Relaxed point defects in RuMg9TlRb3F30N6H24 (P1)

Each is one defect in a periodic cell, named by the atoms that it adds and removes. Nearby atoms may have rearranged, and its site needn't be the most stable one. Unless it was free, the lattice is the bulk crystal's, which may come from another functional.

One interstitial N atom (F30H24Mg9N7Rb3RuTl, charge -1), loosely relaxed in r2SCAN:
75
Lattice="-9.0809 0.0205 0.0152 1.8297 0.7907 -8.8767 3.6515 -8.3551 -0.0065" pbc="T T T"
H 0.028 -2.665 -8.868
Ru 5.407 -7.547 -8.76
H 1.542 -1.988 -8.711
F -1.756 -6.703 -8.274
H -2.907 -4.128 -8.297
N 0.847 -2.615 -8.263
H 1.245 -3.551 -8.149
Mg 0.057 -5.931 -8.018
F -4.572 -5.792 -7.938
F -1.775 -1.732 -7.95
Rb -4.483 -0.974 -7.657
F 1.848 -5.08 -7.606
H 3.358 -7.115 -7.297
H 0.591 -2.253 -7.333
H -1.034 -0.255 -7.173
F -0.861 -4.346 -7.053
Mg -5.443 -4.225 -7.079
F -7.297 -0.175 -6.902
N 2.786 -7.719 -6.703
F -3.562 -3.529 -6.673
H 1.881 -7.269 -6.518
F 0.214 -6.873 -6.273
Mg -1.765 -2.719 -6.177
F -6.233 -2.666 -6.119
Tl -2.701 -6.132 -5.783
H 0.371 -4.385 -5.767
H -0.35 0.471 -5.819
F 0.028 -1.964 -5.733
F 3.606 -5.284 -5.355
F -2.618 -1.142 -5.325
H 1.806 -5.022 -5.182
F -5.187 -0.251 -5.204
Mg -7.123 -1.03 -5.054
N 0.923 -4.574 -4.925
H -5.063 -2.784 -4.845
Mg 0.152 -7.893 -4.539
F 4.346 -7.862 -4.514
F -1.848 -3.738 -4.413
H 1.141 -3.693 -4.425
H 0.38 -5.199 -4.322
H -3.641 -3.458 -4.244
F 1.846 -7.09 -3.961
N -4.509 -2.97 -3.996
F -0.8 -6.294 -3.601
Mg -5.44 -6.237 -3.567
F 1.704 -2.433 -3.645
H -4.244 -2.095 -3.531
H -5.073 -3.554 -3.364
H -2.612 -7.454 -3.197
F -3.596 -5.554 -3.116
Rb -0.864 -1.377 -3.055
N -6.276 -0.117 -3.123
H -5.302 -0.379 -3.034
F -6.284 -4.686 -2.655
F -3.562 -0.638 -2.723
Mg -1.792 -4.747 -2.636
F -0.001 -3.97 -2.191
N -6.838 -0.482 -1.858
F 3.548 -7.247 -1.763
H -7.688 0.069 -1.768
F -2.672 -3.173 -1.72
Mg -7.247 -3.028 -1.745
Rb 0.902 -6.489 -1.344
F -5.299 -2.555 -1.309
H -6.226 -0.129 -1.125
F -1.844 -5.745 -0.879
H -4.791 -4.125 -0.883
Mg -3.636 -1.6 -0.881
H -5.003 -5.793 -0.824
F 0.621 -1.819 -0.607
H -3.499 -5.155 -0.537
N -4.504 -4.997 -0.414
F -1.934 -0.755 -0.436
F -0.903 -8.319 -0.067
F -7.228 -4.11 0.013

One interstitial N atom (F30H24Mg9N7Rb3RuTl, charge -3), loosely relaxed in r2SCAN:
75
Lattice="-9.0809 0.0205 0.0152 1.8297 0.7907 -8.8767 3.6515 -8.3551 -0.0065" pbc="T T T"
Ru -3.507 -7.532 -8.784
H 1.773 -1.907 -8.744
F -1.584 -6.726 -8.445
H -3.052 -4.056 -8.417
N 1.04 -2.526 -8.397
H 1.432 -3.471 -8.264
Mg 0.161 -5.895 -7.95
F -1.743 -1.717 -8.014
F -4.539 -5.917 -7.865
F 1.897 -4.99 -7.794
H 0.683 -2.185 -7.497
Rb -4.48 -0.957 -7.518
H 3.408 -7.239 -7.343
H -1.053 -0.362 -7.254
F -0.775 -4.28 -7.229
F -7.134 -0.276 -6.978
F -3.52 -3.467 -6.941
Mg -5.401 -4.449 -6.776
N -0.804 0.493 -6.754
H 2.013 -7.356 -6.45
Mg -1.772 -2.76 -6.28
F 0.246 -6.98 -6.248
F -6.221 -2.744 -6.153
F 0.07 -1.873 -5.873
H -0.246 0.266 -5.927
Tl -2.374 -6.016 -5.707
H 0.515 -4.202 -5.653
F 2.701 -5.754 -5.617
F -2.593 -1.095 -5.399
Mg -7.168 -1.228 -5.229
F -4.383 -4.905 -5.097
F -5.344 -0.349 -4.789
H 1.817 -4.354 -4.742
N 0.817 -4.222 -4.684
H -4.751 -2.725 -4.739
F 4.565 -7.922 -4.523
N -1.834 -3.844 -4.472
Mg 0.167 -7.949 -4.417
H 0.472 -5.11 -4.332
H -0.886 -3.513 -4.272
H -2.618 -3.258 -4.136
Mg -5.403 -6.146 -3.922
F 1.922 -7.278 -3.832
N -4.333 -2.745 -3.817
F -0.771 -6.439 -3.443
H -4.748 -3.544 -3.355
F -7.207 -1.974 -3.409
H -4.647 -1.922 -3.338
H -5.896 -0.098 -3.062
Rb -0.813 -1.338 -3.049
F -3.544 -5.745 -2.891
F -6.238 -4.756 -2.724
Mg -1.766 -4.825 -2.605
F -3.514 -0.501 -2.561
H -3.11 -7.203 -2.375
N -2.64 -8.111 -2.188
F 0.021 -3.964 -2.043
Mg -7.181 -3.232 -1.86
H -6.96 -0.438 -1.819
F -5.374 -7.289 -1.728
F -2.595 -3.196 -1.593
H -1.896 -7.981 -1.498
Rb 1.066 -6.499 -1.333
F -5.371 -2.379 -1.261
H -4.926 -5.801 -0.962
H -4.685 -4.146 -1.027
F -1.756 -5.774 -0.861
F -8.037 -1.59 -0.882
Mg -3.583 -1.59 -0.912
N -4.497 -4.994 -0.488
H -3.487 -5.156 -0.448
F -1.794 -0.805 -0.44
H -1.54 -3.345 -0.222
F -7.15 -4.105 -0.073
F -0.809 -8.307 -0.032

One interstitial N atom (F30H24Mg9N7Rb3RuTl, charge +2, atomic moments summing to 1 μB), loosely relaxed in r2SCAN:
75
Lattice="-9.0809 0.0205 0.0152 1.8297 0.7907 -8.8767 3.6515 -8.3551 -0.0065" pbc="T T T"
F -5.419 -3.307 -8.857
F -1.705 -6.513 -8.738
H 1.699 -2.041 -8.717
H -2.92 -4.091 -8.382
H 1.296 -3.599 -8.351
N 0.937 -2.642 -8.416
F -4.42 -5.833 -8.188
Mg 0.128 -5.89 -8.002
F -1.687 -1.698 -7.981
F 1.927 -5.127 -7.616
H 0.597 -2.353 -7.493
Rb -4.356 -1.045 -7.531
N -6.714 0.401 -7.347
H 3.078 -7.036 -7.216
H -1.16 -0.254 -7.154
F -0.846 -4.401 -7.065
Mg -5.44 -4.218 -7.068
F 1.255 -0.515 -6.806
F -3.545 -3.634 -6.728
N 2.622 -7.734 -6.634
H 1.703 -7.369 -6.359
F -0.008 -6.956 -6.275
Mg -1.765 -2.784 -6.213
F -6.266 -2.701 -6.117
H -0.458 0.444 -5.796
H 0.399 -4.361 -5.724
F 0.019 -2.149 -5.657
Tl -2.661 -6.083 -5.595
F 3.679 -5.381 -5.441
F -2.706 -1.218 -5.336
H 1.852 -5.014 -5.182
Mg 1.817 -1.324 -5.086
N 0.953 -4.615 -4.899
H -5.046 -2.804 -4.814
F -5.46 -0.371 -4.832
F -1.877 -3.842 -4.456
Mg -3.589 0.366 -4.468
H 0.422 -5.301 -4.351
F 0.899 0.373 -4.437
H 1.12 -3.781 -4.332
H -3.57 -3.353 -4.219
F 1.827 -7.157 -4.046
N -4.489 -2.971 -3.967
Mg 3.646 -6.351 -3.69
F -0.879 -6.327 -3.641
H -4.347 -2.088 -3.467
H -4.994 -3.638 -3.374
F 1.818 -2.254 -3.421
F -3.56 -5.595 -3.162
H -5.827 0.005 -3.185
Rb -0.935 -1.407 -3.143
F -6.247 -4.777 -2.701
F -3.608 -0.605 -2.659
Mg -1.761 -4.716 -2.636
H -3.049 -7.157 -2.424
N -2.623 -8.084 -2.306
F 0.046 -3.942 -2.199
H -6.989 -0.421 -2.083
F 3.624 -7.284 -1.93
Mg -7.172 -3.308 -1.786
F -2.645 -3.111 -1.711
H -1.932 -8.067 -1.548
Rb 0.892 -6.512 -1.442
F -5.43 -2.395 -1.301
H -4.983 -5.5 -1.058
F -1.772 -5.687 -0.889
Mg -3.659 -1.572 -0.905
F -8.157 -1.34 -0.903
H -4.653 -3.899 -0.843
H -3.454 -5.057 -0.566
N -4.454 -4.84 -0.487
F -1.628 -0.642 -0.357
H -1.649 -3.386 -0.235
F -0.87 -8.301 -0.065
Ru -5.292 -8.131 -0.036

One interstitial Rb atom (F30H24Mg9N6Rb4RuTl, charge +1), loosely relaxed in r2SCAN:
75
Lattice="-9.0809 0.0205 0.0152 1.8297 0.7907 -8.8767 3.6515 -8.3551 -0.0065" pbc="T T T"
F -1.702 -6.701 -8.575
H -2.882 -4.094 -8.428
Mg 0.031 -5.978 -8.11
F 4.486 -5.893 -8.086
F -1.598 -1.816 -8.058
F 1.893 -5.235 -7.692
Rb -4.518 -0.92 -7.668
H -0.063 -2.864 -7.599
H 1.275 -3.922 -7.489
H 3.253 -7.071 -7.391
H -0.995 -0.275 -7.254
Mg -5.361 -4.277 -7.2
N 0.839 -3.037 -7.158
H 1.476 -2.244 -7.236
F 1.781 -0.386 -7.19
F -1.001 -4.52 -7.056
F -3.576 -3.525 -6.851
N 2.762 -7.731 -6.782
H 1.83 -7.367 -6.55
F 0.097 -6.945 -6.345
H 0.626 -3.074 -6.172
F -6.099 -2.672 -6.176
Mg -1.923 -2.675 -6.208
Tl -2.738 -6.162 -5.942
H -0.346 0.49 -5.918
H 0.19 -4.768 -5.613
F -0.174 -1.754 -5.556
F 3.599 -5.303 -5.479
F -2.817 -1.131 -5.429
H 1.857 -5.008 -5.314
Mg -7.234 -1.035 -5.255
N 0.948 -4.725 -4.92
H -5.055 -2.772 -4.932
F -5.46 -0.276 -4.936
Mg 0.023 -7.906 -4.564
F -1.877 -3.75 -4.57
F 4.533 -7.862 -4.541
H 1.031 -3.81 -4.462
H -3.598 -3.347 -4.295
H 0.684 -5.388 -4.19
F 1.833 -7.112 -4.088
N -4.506 -2.93 -4.077
F -0.878 -6.335 -3.679
Mg -5.425 -6.247 -3.708
F 1.835 -2.202 -3.696
H -4.337 -2.043 -3.595
H -5.024 -3.57 -3.471
F -3.6 -5.564 -3.227
Rb -0.972 -1.18 -3.206
H -5.899 0.021 -3.228
Mg -1.828 -4.771 -2.882
F -6.262 -4.702 -2.792
F -3.69 -0.554 -2.796
F 0.114 -4.019 -2.61
H -3.087 -7.094 -2.518
N -2.664 -8.015 -2.356
F -2.843 -3.125 -2.051
Mg -7.135 -3.164 -1.964
H -7.027 -0.322 -2.015
F -5.42 -7.163 -1.894
H -1.934 -7.961 -1.64
Rb 0.924 -6.487 -1.462
F -5.405 -2.422 -1.384
F -7.933 -1.409 -1.157
H -4.93 -5.734 -0.993
H -4.742 -4.063 -1.002
Mg -3.701 -1.534 -1.044
F -1.769 -5.569 -0.938
H -3.45 -5.067 -0.641
Rb -0.794 -2.911 -0.608
F -1.967 -0.613 -0.591
N -4.464 -4.937 -0.544
F -0.932 -8.31 -0.172
Ru -5.417 -8.262 -0.108
F 1.712 -4.084 -0.125

One interstitial Mg atom (F30H24Mg10N6Rb3RuTl, charge +2), loosely relaxed in r2SCAN:
75
Lattice="-9.0809 0.0205 0.0152 1.8297 0.7907 -8.8767 3.6515 -8.3551 -0.0065" pbc="T T T"
H 1.666 -1.986 -8.802
N 0.905 -2.58 -8.458
F -1.72 -6.748 -8.421
H -3.021 -4.159 -8.313
H 1.245 -3.535 -8.31
Mg 0.068 -6.001 -8.112
F 4.394 -5.97 -7.983
F -1.808 -1.784 -7.978
H 0.566 -2.202 -7.57
Rb -4.552 -0.991 -7.555
F 1.756 -5.127 -7.541
H 3.191 -7.189 -7.336
H -1.231 -0.313 -7.203
Mg 3.562 -4.323 -7.135
F -0.869 -4.458 -6.963
F 1.74 -0.33 -7.048
F -3.61 -3.649 -6.686
N -0.968 0.542 -6.695
H 1.846 -7.34 -6.363
Mg -1.866 -2.728 -6.277
F 0.025 -6.884 -6.158
F -6.286 -2.757 -6.141
Tl -3.206 -6.413 -5.998
H -0.38 0.31 -5.888
F 0.025 -2.139 -5.769
F 3.585 -5.443 -5.387
H 0.685 -3.773 -5.449
Mg -0.813 -5.404 -5.312
F -2.725 -1.253 -5.324
Mg 1.841 -1.245 -5.293
H 1.845 -5.036 -5.106
H -5.055 -2.816 -4.82
F -5.451 -0.377 -4.85
N 1.189 -4.335 -4.735
F -1.742 -3.931 -4.501
F 0.83 0.339 -4.516
Mg -3.593 0.232 -4.383
H 1.762 -3.568 -4.302
H -3.663 -3.548 -4.277
F 1.788 -7.18 -4.022
N -4.508 -3.061 -3.986
H 0.664 -4.603 -3.874
F -0.872 -6.335 -3.662
Mg 3.612 -6.394 -3.581
F -7.189 -2.195 -3.513
H -4.257 -2.211 -3.466
H -5.064 -3.681 -3.383
F -3.599 -5.648 -3.138
Rb -0.901 -1.434 -3.082
H -6.023 -0.219 -3.088
F -6.295 -4.77 -2.675
F -3.67 -0.702 -2.672
Mg -1.879 -4.795 -2.564
H -3.087 -7.231 -2.405
F 0.028 -4.072 -2.342
N -6.384 0.178 -2.215
H -7.14 -0.409 -1.851
F 3.639 -7.327 -1.831
F -2.708 -3.221 -1.754
Mg -7.21 -3.249 -1.724
H -1.987 -8.156 -1.517
Rb 0.915 -6.608 -1.366
F -5.423 -2.49 -1.297
H -5.001 -5.817 -0.871
F -1.826 -5.757 -0.883
H -4.81 -4.143 -0.889
F 0.941 -1.685 -0.923
Mg -3.672 -1.648 -0.892
H -3.537 -5.154 -0.465
F -1.904 -0.852 -0.473
N -4.55 -5.017 -0.415
H -1.681 -3.362 -0.276
F -4.571 -0.018 -0.05
F 1.777 -4.203 -0.005
Ru -0.037 -0.046 -0.019

One interstitial H atom (F30H25Mg9N6Rb3RuTl, charge +1), loosely relaxed in r2SCAN:
75
Lattice="-9.0809 0.0205 0.0152 1.8297 0.7907 -8.8767 3.6515 -8.3551 -0.0065" pbc="T T T"
Ru -3.583 -7.481 -8.787
H 1.69 -2.008 -8.708
F -1.645 -6.764 -8.649
N 0.912 -2.597 -8.414
H -2.951 -4.098 -8.297
H 1.248 -3.556 -8.272
F 4.357 -5.915 -8.123
Mg 0.069 -5.925 -7.998
F -1.773 -1.723 -7.964
F 1.823 -5.087 -7.586
H 0.54 -2.243 -7.527
Rb -4.488 -0.975 -7.519
H -3.148 -6.853 -7.414
H 3.181 -7.076 -7.298
Mg 3.618 -4.297 -7.109
F 1.769 -0.394 -7.141
H -1.102 -0.27 -7.142
F -0.872 -4.385 -7.046
N 2.72 -7.735 -6.666
F -3.578 -3.62 -6.699
H 1.818 -7.344 -6.374
F 0.057 -6.948 -6.23
Mg -1.794 -2.749 -6.218
F -6.276 -2.733 -6.13
F 0.019 -2.001 -5.776
H -0.335 0.467 -5.839
H 0.415 -4.36 -5.746
Tl -2.624 -6.067 -5.582
F 3.635 -5.363 -5.38
F -2.717 -1.198 -5.322
Mg 1.817 -1.226 -5.284
H 1.861 -4.967 -5.14
N 0.954 -4.555 -4.894
H -5.092 -2.796 -4.815
F -5.461 -0.334 -4.844
F 4.536 -7.949 -4.483
F -1.87 -3.793 -4.437
H 1.123 -3.684 -4.378
Mg -3.581 0.385 -4.449
H 0.417 -5.207 -4.314
H -3.618 -3.357 -4.228
F 1.853 -7.162 -3.98
N -4.529 -2.962 -3.971
F -0.878 -6.309 -3.61
Mg 3.643 -6.333 -3.627
F 1.793 -2.21 -3.527
H -4.367 -2.081 -3.473
H -5.041 -3.617 -3.37
F -3.581 -5.604 -3.13
Rb -0.908 -1.387 -3.112
H -5.934 -0.1 -3.143
F -6.279 -4.751 -2.676
F -3.63 -0.612 -2.668
Mg -1.788 -4.714 -2.618
H -3.053 -7.189 -2.38
N -2.671 -8.133 -2.255
F 0.02 -3.94 -2.216
H -7.061 -0.41 -1.94
Mg -7.221 -3.225 -1.775
F -5.419 -7.268 -1.697
F -2.681 -3.14 -1.721
H -1.945 -8.118 -1.529
Rb 0.876 -6.513 -1.404
F -5.43 -2.409 -1.303
H -5.004 -5.669 -0.893
F -1.827 -5.7 -0.88
Mg -3.648 -1.577 -0.877
H -4.765 -4.015 -0.833
F -8.142 -1.506 -0.815
H -3.499 -5.079 -0.499
N -4.509 -4.916 -0.41
F -1.79 -0.734 -0.389
H -1.645 -3.369 -0.261
F -0.875 -8.308 -0.059
F -7.26 -4.107 0.013

One interstitial H atom (F30H25Mg9N6Rb3RuTl, charge -1), loosely relaxed in r2SCAN:
75
Lattice="-9.0809 0.0205 0.0152 1.8297 0.7907 -8.8767 3.6515 -8.3551 -0.0065" pbc="T T T"
F -5.381 -3.352 -8.85
F -1.463 -6.787 -8.517
N 0.931 -2.399 -8.514
H -3.812 -6.199 -8.253
H -2.923 -4.082 -8.329
H 1.223 -3.345 -8.214
Mg 0.115 -5.87 -7.956
F -1.781 -1.782 -7.971
F 3.547 -5.882 -7.729
H 0.559 -1.912 -7.699
Rb -4.473 -0.961 -7.564
F 1.532 -4.68 -7.419
H 3.159 -7.116 -7.146
H -1.062 -0.378 -7.148
F -0.987 -4.39 -7.035
Mg 3.494 -4.188 -7.026
F -7.163 -0.283 -7.003
F -3.631 -3.583 -6.699
N -0.947 0.464 -6.583
H 1.776 -7.574 -6.303
F 0.114 -6.953 -6.205
Mg -1.799 -2.785 -6.185
Tl -2.854 -6.215 -6.066
F -6.232 -2.635 -6.077
F 0.033 -2.015 -5.763
H -0.389 0.258 -5.754
H 0.438 -4.398 -5.73
Mg -7.236 -1.178 -5.251
F -2.734 -1.219 -5.301
F -5.497 -5.226 -5.214
H 1.824 -5.009 -5.024
N 0.908 -4.582 -4.839
H -5.021 -2.769 -4.785
F -5.421 -0.367 -4.776
F 0.902 0.368 -4.459
Mg 0.052 -7.949 -4.432
F -1.839 -3.754 -4.414
H 0.33 -5.216 -4.276
H 1.066 -3.7 -4.342
H -3.563 -3.399 -4.217
F 1.877 -7.186 -3.985
N -4.463 -2.982 -3.952
Mg -5.367 -6.333 -3.597
F 1.845 -2.273 -3.577
F -0.814 -6.355 -3.549
H -4.992 -3.642 -3.375
H -4.279 -2.119 -3.431
F -3.546 -5.607 -3.08
Rb -0.856 -1.4 -3.067
H -5.926 -0.16 -3.065
F -6.238 -4.776 -2.652
Mg -1.764 -4.791 -2.675
F -3.606 -0.631 -2.668
H -3.052 -7.223 -2.361
F 0.051 -4.033 -2.256
N -6.307 0.2 -2.182
F -5.298 -7.29 -1.883
Mg -7.178 -3.291 -1.793
F -2.664 -3.175 -1.757
H -7.042 -0.421 -1.821
H -1.922 -8.09 -1.474
Rb 1.009 -6.565 -1.375
F -5.342 -2.446 -1.321
F -8.028 -1.782 -1.012
F -1.773 -5.692 -0.874
H -4.72 -4.102 -0.922
Mg -3.579 -1.572 -0.868
H -4.926 -5.786 -0.843
H -3.449 -5.114 -0.489
F -1.807 -0.783 -0.474
N -4.464 -4.966 -0.431
H -1.618 -3.262 -0.365
Ru -5.234 -8.311 -0.002
F -0.792 -8.291 -0.032
H -0.111 -2.655 -0.022

One interstitial Tl atom (F30H24Mg9N6Rb3RuTl2, charge +3), loosely relaxed in r2SCAN:
75
Lattice="-9.0809 0.0205 0.0152 1.8297 0.7907 -8.8767 3.6515 -8.3551 -0.0065" pbc="T T T"
H 1.681 -2.115 -8.768
F -1.764 -6.724 -8.429
N 0.857 -2.613 -8.433
F 4.323 -5.783 -8.285
H -3.006 -4.044 -8.296
H 1.095 -3.602 -8.33
Mg 0.051 -5.947 -8.049
F -1.837 -1.749 -7.99
F 1.785 -5.107 -7.574
H 2.955 -7.324 -7.515
H 0.575 -2.238 -7.522
Rb -4.515 -0.966 -7.541
Mg 3.529 -4.195 -7.208
F 1.781 -0.533 -7.204
H -1.483 -0.376 -7.2
F -0.834 -4.369 -6.946
N -1.146 0.501 -6.759
F -3.579 -3.697 -6.666
H 1.717 -7.306 -6.408
Tl -3.8 -6.694 -6.422
Mg -1.806 -2.68 -6.249
F 0.051 -6.879 -6.14
F -6.26 -2.748 -6.103
H -0.544 0.245 -5.97
F 0.02 -1.989 -5.782
H 0.531 -4.217 -5.631
F 3.632 -5.464 -5.482
Tl -1.791 -5.725 -5.292
Mg 1.847 -1.313 -5.259
F -2.728 -1.224 -5.335
H 1.91 -5.026 -5.172
F -5.473 -0.244 -4.867
N 1.111 -4.487 -4.83
H -5.047 -2.815 -4.822
F 0.857 0.41 -4.612
F -1.74 -3.715 -4.36
H 1.439 -3.634 -4.355
Mg -3.517 0.281 -4.399
H -3.613 -3.386 -4.183
H 0.609 -5.045 -4.136
F 1.88 -7.175 -4.019
N -4.517 -2.974 -3.957
Mg -5.441 -6.305 -3.554
F -0.758 -6.268 -3.491
F -7.258 -2.175 -3.505
H -4.356 -2.088 -3.464
H -5.051 -3.608 -3.351
F -3.507 -5.59 -3.201
Rb -0.89 -1.381 -3.098
H -5.948 -0.109 -3.097
F -6.273 -4.744 -2.697
F -3.665 -0.621 -2.682
H -3.048 -7.17 -2.359
Mg -1.806 -4.63 -2.441
N -2.692 -8.122 -2.221
F 0.019 -3.936 -2.197
H -7.092 -0.391 -1.909
F -5.412 -7.255 -1.761
Mg -7.222 -3.211 -1.778
F -2.735 -3.113 -1.709
H -1.971 -8.123 -1.489
Rb 0.853 -6.522 -1.417
F -5.457 -2.393 -1.321
H -5.07 -5.616 -0.882
Mg -3.703 -1.568 -0.916
F -8.162 -1.525 -0.85
F -1.882 -5.709 -0.835
H -4.779 -3.97 -0.839
H -3.551 -5.073 -0.482
F -1.89 -0.75 -0.482
N -4.553 -4.876 -0.407
H -1.736 -3.281 -0.231
Ru 3.602 -8.344 -0.062
F -0.93 -8.313 -0.047
F 1.774 -4.062 -0.02

One interstitial Tl atom (F30H24Mg9N6Rb3RuTl2, charge +1), loosely relaxed in r2SCAN:
75
Lattice="-9.0809 0.0205 0.0152 1.8297 0.7907 -8.8767 3.6515 -8.3551 -0.0065" pbc="T T T"
F -1.72 -6.691 -8.523
H -2.977 -4.074 -8.416
H 0.491 -3.756 -8.265
F -1.757 -1.713 -8.091
Mg 0.033 -6.052 -8.045
F -4.509 -5.812 -8.039
H 2 -3.118 -7.937
F 1.989 -5.566 -7.638
Rb -4.538 -0.928 -7.632
N 1.119 -3.433 -7.52
H 3.238 -7.188 -7.418
H -1.07 -0.351 -7.16
Mg -5.323 -4.338 -7.1
F -7.221 -0.15 -7.11
F -0.991 -4.459 -7.028
H 1.346 -4.266 -6.982
H 0.676 -2.717 -6.918
F -3.579 -3.519 -6.803
N -0.852 0.552 -6.727
H 1.929 -7.363 -6.431
F 0.052 -6.937 -6.283
Mg -1.861 -2.711 -6.286
F -6.144 -2.671 -6.139
H -0.225 0.433 -5.923
Tl -2.711 -6.14 -5.833
F 0.006 -1.922 -5.829
H 0.134 -4.535 -5.582
F 3.578 -5.286 -5.406
F -2.736 -1.129 -5.439
Mg -7.193 -1.084 -5.333
H 1.721 -5.039 -5.161
H -5.088 -2.776 -4.901
F -5.438 -0.278 -4.911
N 0.852 -4.589 -4.847
F 4.538 -7.886 -4.55
Mg 0.039 -7.885 -4.541
F -1.858 -3.685 -4.529
H 1.072 -3.657 -4.468
H -3.605 -3.314 -4.299
F 1.818 -7.07 -4.084
H 0.435 -5.175 -4.118
N -4.513 -2.908 -4.059
Mg 3.627 -6.247 -3.694
F 1.784 -2.183 -3.697
F -0.896 -6.245 -3.608
H -4.344 -2.005 -3.608
H -5.01 -3.533 -3.42
Rb -0.935 -1.205 -3.336
F -3.626 -5.502 -3.166
H -5.929 0.058 -3.249
F -6.33 -4.661 -2.754
Mg -1.863 -4.663 -2.778
F -3.7 -0.525 -2.807
H -3.112 -7.043 -2.553
N -2.699 -7.967 -2.382
F -0.007 -3.869 -2.391
H -7.07 -0.268 -2.05
F -2.853 -3.051 -2.003
F -5.449 -7.133 -1.909
Mg -7.225 -3.114 -1.92
H -1.981 -7.914 -1.653
Rb 0.879 -6.368 -1.459
F -5.467 -2.41 -1.397
F -7.952 -1.371 -1.161
Mg -3.793 -1.472 -1.052
H -4.966 -5.674 -1.008
H -4.761 -4.008 -0.969
F -1.812 -5.55 -0.828
H -3.496 -5.04 -0.566
F -2.081 -0.358 -0.624
N -4.511 -4.895 -0.519
Tl -1.024 -2.465 -0.459
F -1.039 -8.315 -0.207
Ru -5.424 -8.186 -0.11
F 1.665 -4.075 -0.006

F in place of one N atom (F31H24Mg9N5Rb3RuTl, charge +2), loosely relaxed in r2SCAN:
74
Lattice="-9.0809 0.0205 0.0152 1.8297 0.7907 -8.8767 3.6515 -8.3551 -0.0065" pbc="T T T"
F -5.416 -3.372 -8.86
Ru -3.596 -7.523 -8.841
H 1.639 -1.857 -8.771
N 0.921 -2.511 -8.451
F -1.702 -6.646 -8.359
H -2.968 -4.095 -8.294
H 1.318 -3.45 -8.345
Mg 0.138 -6.043 -8.051
F 4.467 -5.945 -7.869
F -1.802 -1.807 -7.946
F 1.82 -5.091 -7.598
H 0.548 -2.193 -7.55
Rb -4.533 -0.953 -7.567
H 3.3 -7.16 -7.27
Mg 3.612 -4.278 -7.178
H -1.087 -0.311 -7.2
F -7.242 -0.211 -7.038
F -0.578 -4.36 -6.78
F -3.58 -3.634 -6.663
N -0.912 0.56 -6.683
H 1.838 -7.366 -6.451
F 0.1 -6.957 -6.226
F -6.271 -2.733 -6.156
H 0.096 -4.381 -6.055
Mg -1.849 -2.682 -6.142
Tl -2.74 -6.241 -5.849
F 0.022 -2.003 -5.785
H -0.394 0.353 -5.823
Mg 1.815 -1.178 -5.403
F 3.2 -5.286 -5.298
F -2.742 -1.199 -5.324
H 2.229 -5.046 -5.143
F 0.953 -4.558 -4.876
H -5.052 -2.792 -4.825
F -5.479 -0.347 -4.783
Mg -3.545 0.325 -4.494
F 0.869 0.368 -4.46
F -1.852 -3.754 -4.42
H -3.601 -3.388 -4.219
H 1.298 -3.391 -4.223
H 0.09 -5.461 -4.139
F 1.845 -7.172 -3.986
N -4.507 -2.973 -3.972
F 1.658 -2.561 -3.76
F -0.577 -6.079 -3.737
Mg 3.646 -6.414 -3.504
H -4.328 -2.087 -3.481
H -5.028 -3.609 -3.357
F -3.57 -5.617 -3.14
Rb -0.946 -1.373 -3.054
H -6.005 -0.129 -3.099
F -6.294 -4.76 -2.685
F -3.683 -0.585 -2.702
Mg -1.857 -4.643 -2.598
H -3.091 -7.196 -2.336
F 0.01 -3.996 -2.222
N -6.37 0.21 -2.199
F -5.416 -7.266 -1.777
H -7.114 -0.401 -1.838
Mg 1.835 -3.324 -1.712
F -2.739 -3.157 -1.719
H -1.964 -8.145 -1.508
F -5.457 -2.446 -1.363
Rb 0.967 -6.604 -1.313
F -8.099 -1.606 -0.98
F -1.818 -5.729 -0.884
H -4.768 -4.111 -0.887
Mg -3.666 -1.613 -0.888
H -4.981 -5.782 -0.825
H -3.498 -5.134 -0.484
F -1.876 -0.821 -0.458
N -4.509 -4.976 -0.399
H -1.66 -3.311 -0.274
F -4.552 -0.017 -0.075

F in place of one Rb atom (F31H24Mg9N6Rb2RuTl, charge -2), loosely relaxed in r2SCAN:
74
Lattice="-9.0809 0.0205 0.0152 1.8297 0.7907 -8.8767 3.6515 -8.3551 -0.0065" pbc="T T T"
H 1.538 -3.391 -8.807
Ru 1.806 0.786 -8.832
N 1.017 -2.527 -8.697
F -1.703 -6.739 -8.422
H -2.931 -4.043 -8.195
Mg 0.056 -5.927 -7.963
F 4.44 -5.985 -7.873
F -1.796 -1.7 -7.9
H 0.715 -2.437 -7.698
F 1.845 -5.147 -7.572
Rb -4.593 -0.985 -7.502
H -1.103 -0.175 -7.253
Mg 3.62 -4.338 -7.058
F -0.872 -4.466 -7.037
F 1.774 -0.242 -6.971
H 3.449 -7.202 -6.788
F -3.615 -3.626 -6.694
N -0.958 0.52 -6.509
H 1.82 -7.313 -6.393
F 0.36 -2.414 -6.295
F 0.086 -6.969 -6.198
F -6.192 -2.761 -6.105
Mg -1.577 -2.501 -5.907
Tl -2.675 -6.137 -5.77
H 0.381 -4.41 -5.734
H -0.753 0.001 -5.612
F -2.959 -1.199 -5.363
F 3.561 -5.352 -5.298
Mg 1.481 -1.203 -5.172
H 1.839 -4.959 -5.083
N 0.902 -4.599 -4.866
H -5.123 -2.785 -4.802
F -5.488 -0.337 -4.744
F -0.577 -1.233 -4.577
F -4.349 -7.73 -4.387
F -1.851 -3.785 -4.412
Mg -3.607 0.357 -4.376
H 0.39 -5.284 -4.304
H 1.011 -3.728 -4.337
H -3.629 -3.37 -4.264
N -4.529 -2.974 -3.976
F 1.784 -7.098 -3.939
Mg 3.628 -6.384 -3.564
F -0.862 -6.342 -3.521
F 1.831 -2.282 -3.548
H -4.343 -2.099 -3.475
H -5.02 -3.633 -3.366
H -6.018 -0.057 -3.141
F -3.603 -5.537 -3.016
Mg -1.792 -4.712 -2.654
F -6.29 -4.752 -2.638
F -3.705 -0.629 -2.62
H -3.11 -7.155 -2.351
N -2.748 -8.109 -2.235
F 0.051 -4.058 -2.234
H -7.163 -0.375 -1.941
Mg 1.82 -3.231 -1.818
F -5.423 -7.213 -1.738
F -2.748 -3.2 -1.719
H -2.021 -8.126 -1.513
Rb 0.952 -6.623 -1.321
F -5.435 -2.452 -1.274
F -1.803 -5.728 -0.868
F -8.075 -1.573 -0.94
Mg -3.641 -1.615 -0.871
H -4.802 -4.111 -0.826
H -4.949 -5.776 -0.731
H -1.617 -3.315 -0.455
H -3.49 -5.061 -0.406
F -1.918 -0.801 -0.385
N -4.504 -4.949 -0.317
H -0.211 -2.537 -0.091
F -0.937 -8.332 -0.041
F 1.818 -4.205 -0.016
